Relaxed surfaces of PtRu2Ga3 (Cmmm)

Miller indices refer to the conventional cell with roughly a = 4.3 Å, b = 12.8 Å, c = 3.1 Å. A slab's termination, or an adsorbate's site, needn't be the most stable one. Unless it was free, the lattice is the bulk crystal's, which may come from another functional.

A (010) slab (6 Ga, 2 Pt and 4 Ru atoms), relaxed in r2SCAN with the first 4 atoms held:
12
Lattice="3.0995 0 0 0 4.1957 0 0 0 25.095" pbc="T T F"
Ga 1.55 2.098 11.36
Ru 0 0 11.522
Ga 1.55 0 13.573
Pt 0 2.098 13.573
Ga 1.55 2.098 7.144
Pt 0 0 7.285
Ru 0 2.098 9.32
Ga 1.55 0 9.414
Ru 0 0 15.594
Ga 1.55 2.098 15.772
Ga 1.55 0 17.809
Ru 0 2.098 17.758

A (010) slab (6 Ga, 2 Pt and 4 Ru atoms), relaxed in r2SCAN:
12
Lattice="3.0995 0 0 0 4.1957 0 0 0 25.208" pbc="T T F"
Ga 1.55 0 7.138
Ru 0 2.098 7.41
Ga 1.55 2.098 9.392
Pt 0 0 9.466
Ru 0 2.098 11.475
Ga 1.55 0 11.637
Ga 1.55 2.098 13.571
Ru 0 0 13.733
Pt 0 2.098 15.742
Ga 1.55 0 15.816
Ru 0 0 17.798
Ga 1.55 2.098 18.07

A (131) slab (15 Ga, 5 Pt and 10 Ru atoms), relaxed in r2SCAN:
30
Lattice="5.2165 0 0 0.1543 7.3801 0 0 0 23.1103" pbc="T T F"
Ga 2.444 3.61 7.105
Ga 4.16 1.083 7.184
Ga 0.764 6.089 7.235
Pt 5.076 3.627 7.253
Ru 3.365 6.011 7.347
Ru 1.538 1.159 7.384
Ga 0.6 2.338 9.376
Pt 3.224 2.353 9.407
Ru 1.547 4.734 9.42
Ga 4.151 4.855 9.438
Ga 2.452 7.179 9.387
Ru 5.066 7.299 9.499
Ru 4.914 3.47 11.501
Ga 0.61 5.908 11.512
Pt 1.379 1.064 11.555
Ga 3.987 1.064 11.555
Ga 2.302 3.6 11.599
Ru 3.214 6.038 11.609
Ru 3.062 2.209 13.611
Ga 0.46 2.329 13.723
Ga 3.977 4.653 13.672
Ru 1.364 4.774 13.691
Ga 2.311 7.17 13.734
Pt 4.904 7.155 13.704
Ru 1.22 0.969 15.726
Ru 4.763 3.497 15.764
Ga 3.814 1.045 15.926
Ga 2.148 3.419 15.875
Pt 3.052 5.881 15.857
Ga 0.468 5.898 16.005

A (100) slab (15 Ga, 5 Pt and 10 Ru atoms), relaxed in r2SCAN:
30
Lattice="3.0995 0 0 0 12.7251 0 0 0 22.8115" pbc="T T F"
Ga 1.55 6.363 7.04
Pt 0 0 7.23
Ga 1.55 2.209 7.164
Ga 1.55 10.516 7.164
Ru 0 4.297 7.297
Ru 0 8.428 7.297
Ga 1.55 0 9.289
Ga 1.55 4.179 9.302
Pt 0 6.363 9.325
Ga 1.55 8.546 9.302
Ru 0 2.078 9.352
Ru 0 10.647 9.352
Pt 0 0 11.406
Ga 1.55 2.201 11.406
Ru 0 4.312 11.406
Ga 1.55 6.363 11.406
Ru 0 8.413 11.406
Ga 1.55 10.524 11.406
Ga 1.55 0 13.522
Ru 0 2.078 13.46
Ga 1.55 4.179 13.509
Pt 0 6.363 13.487
Ga 1.55 8.546 13.509
Ru 0 10.647 13.46
Ru 0 4.297 15.515
Ru 0 8.428 15.515
Pt 0 0 15.582
Ga 1.55 2.209 15.648
Ga 1.55 10.516 15.648
Ga 1.55 6.363 15.772

A (110) slab (24 Ga, 8 Pt and 16 Ru atoms), relaxed in r2SCAN:
48
Lattice="3.0995 0 0 0 13.399 0 0 0 30.3589" pbc="T T F"
Pt 0 13.14 7.366
Ga 1.55 11.181 7.873
Ga 1.55 4.433 8.024
Ru 0 2.6 8.654
Ru 0 9.356 8.671
Ga 1.55 7.361 8.934
Ga 1.55 0.647 9.158
Ru 0 5.493 9.749
Ru 0 12.09 9.958
Ga 1.55 3.409 10.523
Ga 1.55 10.09 10.551
Pt 0 1.294 11.222
Pt 0 7.983 11.185
Ga 1.55 5.939 11.832
Ga 1.55 12.617 11.913
Ru 0 3.943 12.522
Ru 0 10.605 12.584
Ga 1.55 1.985 13.178
Ga 1.55 8.652 13.172
Ru 0 0.033 13.846
Ru 0 6.712 13.823
Ga 1.55 4.738 14.484
Ga 1.55 11.423 14.498
Pt 0 2.654 15.163
Pt 0 9.301 15.196
Ga 1.55 0.532 15.861
Ga 1.55 7.217 15.875
Ru 0 5.243 16.536
Ru 0 11.922 16.513
Ga 1.55 3.303 17.187
Ga 1.55 9.97 17.181
Ru 0 1.349 17.775
Ru 0 8.012 17.837
Ga 1.55 12.737 18.446
Ga 1.55 6.015 18.527
Pt 0 10.66 19.137
Pt 0 3.972 19.174
Ga 1.55 1.865 19.808
Ga 1.55 8.546 19.836
Ru 0 13.264 20.401
Ru 0 6.462 20.61
Ga 1.55 11.308 21.201
Ga 1.55 4.594 21.425
Ru 0 2.599 21.688
Ru 0 9.355 21.705
Ga 1.55 7.522 22.335
Ga 1.55 0.773 22.486
Pt 0 12.214 22.993

A (151) slab (36 Ga, 12 Pt and 24 Ru atoms), relaxed in r2SCAN:
72
Lattice="5.2165 0 0 -1.2244 17.8132 0 0 0 25.1057" pbc="T T F"
Ga 2.644 0.203 7.264
Pt 0.025 0.254 7.389
Ga 0.946 2.557 7.8
Ru 3.518 2.462 7.926
Ga 2.863 11.306 7.903
Ru 0.258 11.376 7.985
Ga 4.489 4.813 8.329
Ga 1.306 13.666 8.274
Ru 3.874 13.663 8.516
Ru 1.87 4.825 8.569
Ga 2.757 7.233 8.832
Ga -0.471 16.06 8.778
Pt 2.168 16.064 8.816
Pt 0.16 7.198 8.994
Ru 3.67 9.515 9.524
Ga 1.068 9.563 9.542
Ru 1.714 0.562 9.639
Ga 4.281 0.726 9.706
Ga 2.587 2.974 10.182
Ga -0.627 11.894 10.216
Ru -0.005 3.057 10.282
Ru 1.988 11.981 10.3
Ga 2.936 14.334 10.738
Pt 0.358 14.416 10.696
Ga 0.901 5.441 10.769
Pt 3.536 5.454 10.815
Ru 1.847 7.755 11.344
Ru 3.837 16.667 11.304
Ga 4.443 7.87 11.398
Ga 1.246 16.775 11.416
Ga 0.763 1.23 11.942
Ga 2.749 10.107 11.857
Ru 0.141 10.212 12.018
Ru 3.371 1.334 12.061
Pt 1.697 3.685 12.543
Ga 1.048 12.59 12.539
Ga 4.323 3.662 12.566
Pt 3.673 12.568 12.562
Ru 1.999 14.919 13.045
Ru 0.013 6.04 13.088
Ga 2.622 6.146 13.248
Ga -0.609 15.023 13.164
Ga 0.928 8.382 13.708
Ga 2.901 17.29 13.69
Ru 3.523 8.498 13.761
Ru 0.309 17.398 13.802
Pt 1.834 10.798 14.291
Ga 4.47 10.812 14.337
Pt 5.013 1.837 14.41
Ga 2.435 1.918 14.368
Ru 3.383 4.272 14.805
Ru 0.159 13.196 14.824
Ga 0.781 4.358 14.89
Ga 2.784 13.278 14.923
Ga 1.09 15.526 15.399
Ru 3.657 15.691 15.467
Ru 1.701 6.738 15.581
Ga 4.303 6.689 15.564
Pt -0.006 9.055 16.112
Ga 0.625 0.192 16.328
Pt 3.203 0.189 16.289
Ga 2.614 9.019 16.273
Ru 3.5 11.428 16.537
Ru 1.496 2.59 16.59
Ga 4.065 2.587 16.832
Ga 0.882 11.439 16.777
Ru -0.104 4.877 17.12
Ga 2.508 4.946 17.203
Ru 1.853 13.79 17.18
Ga -0.792 13.695 17.305
Pt 0.129 15.998 17.716
Ga 2.727 16.049 17.842
